Relaxed surfaces of ErYHoDyO6 (Ibca)

Miller indices refer to the conventional cell with roughly a = 10.5 Å, b = 10.5 Å, c = 10.5 Å. A slab's termination, or an adsorbate's site, needn't be the most stable one. Unless it was free, the lattice is the bulk crystal's, which may come from another functional.

A (111) slab (16 Dy, 16 Er, 16 Ho, 96 O and 16 Y atoms), relaxed in r2SCAN:
160
Lattice="14.914 0 0 7.4574 12.9178 0 0 0 26.5837" pbc="T T F"
O 14.916 2.071 7.748
O 9.234 11.869 7.744
O 20.574 11.899 7.748
O 7.247 8.668 8.048
O 3.812 1.952 8.064
O 11.339 2.329 8.073
O 7.256 2.203 8.209
O 9.381 5.204 8.206
O 5.721 5.524 8.204
O 18.896 8.57 8.244
O 12.961 12.095 8.24
O 12.874 5.166 8.253
Er 14.91 0.003 8.495
Y 7.661 6.595 8.544
Y 11.531 0.188 8.637
Dy 1.847 2.836 8.636
Dy 9.324 2.995 8.555
Ho 5.379 3.353 8.566
Ho 8.984 9.908 8.644
Er 7.359 0.086 8.828
Ho 13.291 3.084 8.808
Er 11.167 6.34 8.835
Er 3.845 6.508 8.834
Dy 20.509 9.967 8.794
Y 10.944 12.784 8.786
Y 14.588 6.268 9.051
Ho 17.104 9.505 9.071
Dy 13.048 10.058 9.052
O 16.577 7.292 9.178
O 12.922 7.829 9.172
O 15.24 10.72 9.167
O 9.426 0.756 9.409
O 3.389 4.383 9.402
O 9.552 7.804 9.401
O 15.261 4.23 9.601
O 10.944 10.501 9.596
O 18.527 11.1 9.598
O 13.189 0.942 9.791
O 1.68 1.039 9.797
O 7.517 10.943 9.791
O 5.758 3.245 10.713
O 9.224 3.367 10.714
O 7.376 6.318 10.72
O 7.129 0.085 10.962
O 11.291 6.145 10.972
O 3.965 6.715 10.97
O 12.912 3.514 11.113
O 20.329 9.42 11.119
O 11.499 12.899 11.122
O 14.619 6.502 11.239
O 16.894 9.425 11.234
O 13.225 9.91 11.227
Ho 9.088 1.216 11.558
Y 3.957 4.443 11.564
Dy 16.752 7.206 11.589
Dy 9.319 7.272 11.56
Ho 12.772 7.723 11.588
Y 15.209 10.917 11.589
Er 7.457 4.311 11.764
Er 14.891 4.257 11.776
Er 11.151 10.816 11.774
Er 18.7 10.774 11.776
Ho 2.105 0.908 11.945
Dy 13.079 1.368 11.945
Y 7.19 10.649 11.946
Dy 5.55 1.36 11.963
Y 10.963 4.132 11.964
Ho 5.86 7.433 11.964
O 15.171 2.125 12.305
O 9.173 11.651 12.305
O 20.399 12.075 12.314
O 16.911 5.109 12.449
O 10.881 8.639 12.43
O 16.95 12.108 12.433
O 10.943 1.913 12.558
O 3.633 2.472 12.556
O 7.777 8.527 12.562
O 7.535 2.309 12.816
O 5.7 5.249 12.82
O 9.15 5.365 12.828
O 13.22 7.56 13.755
O 16.67 7.676 13.763
O 14.834 10.616 13.768
O 14.593 4.398 14.022
O 18.737 10.453 14.028
O 11.427 11.012 14.026
O 5.458 7.816 14.135
O 5.42 0.817 14.15
O 11.489 4.286 14.153
O 1.971 0.85 14.27
O 13.197 1.274 14.278
O 7.199 10.801 14.279
Y 15.18 2.276 14.638
Ho 16.51 5.493 14.62
Y 11.406 8.794 14.62
Dy 9.29 11.557 14.639
Dy 16.819 11.566 14.62
Ho 20.264 12.017 14.639
Er 11.219 2.11 14.81
Er 3.67 2.151 14.807
Er 14.913 8.614 14.82
Er 7.478 8.668 14.807
Y 7.161 2.008 14.995
Ho 9.598 5.202 14.995
Dy 5.618 5.719 14.995
Dy 13.051 5.653 15.023
Y 18.412 8.483 15.02
Ho 13.282 11.709 15.026
O 7.75 6.424 15.345
O 9.145 3.015 15.357
O 5.476 3.5 15.35
O 10.87 0.026 15.461
O 2.041 3.505 15.465
O 9.458 9.411 15.471
O 18.405 6.21 15.613
O 11.078 6.78 15.612
O 15.241 12.841 15.622
O 14.994 6.608 15.864
O 13.146 9.558 15.87
O 16.612 9.68 15.871
O 14.853 1.982 16.793
O 20.69 11.887 16.787
O 9.181 11.983 16.793
O 3.843 1.825 16.986
O 11.426 2.424 16.988
O 7.109 8.695 16.983
O 12.818 5.122 17.182
O 18.981 8.542 17.182
O 12.944 12.169 17.175
O 7.13 2.205 17.416
O 9.447 5.096 17.412
O 5.793 5.633 17.405
Dy 9.322 2.867 17.531
Ho 5.266 3.42 17.512
Y 7.782 6.657 17.533
Er 11.203 6.585 17.749
Y 11.426 0.141 17.798
Dy 1.861 2.958 17.79
Er 18.525 6.417 17.75
Ho 9.079 9.842 17.776
Er 15.011 12.839 17.756
Ho 13.386 3.017 17.94
Dy 20.522 10.089 17.948
Y 10.839 12.738 17.947
Y 14.709 6.33 18.039
Ho 16.991 9.573 18.017
Dy 13.045 9.93 18.028
Er 0.002 0.004 18.089
O 9.409 0.83 18.343
O 3.473 4.355 18.339
O 9.496 7.759 18.331
O 16.649 7.401 18.38
O 12.989 7.721 18.378
O 15.114 10.722 18.375
O 15.123 4.257 18.536
O 11.031 10.596 18.511
O 18.558 10.973 18.519
O 1.796 1.027 18.836
O 13.136 1.057 18.84
O 7.454 10.855 18.835
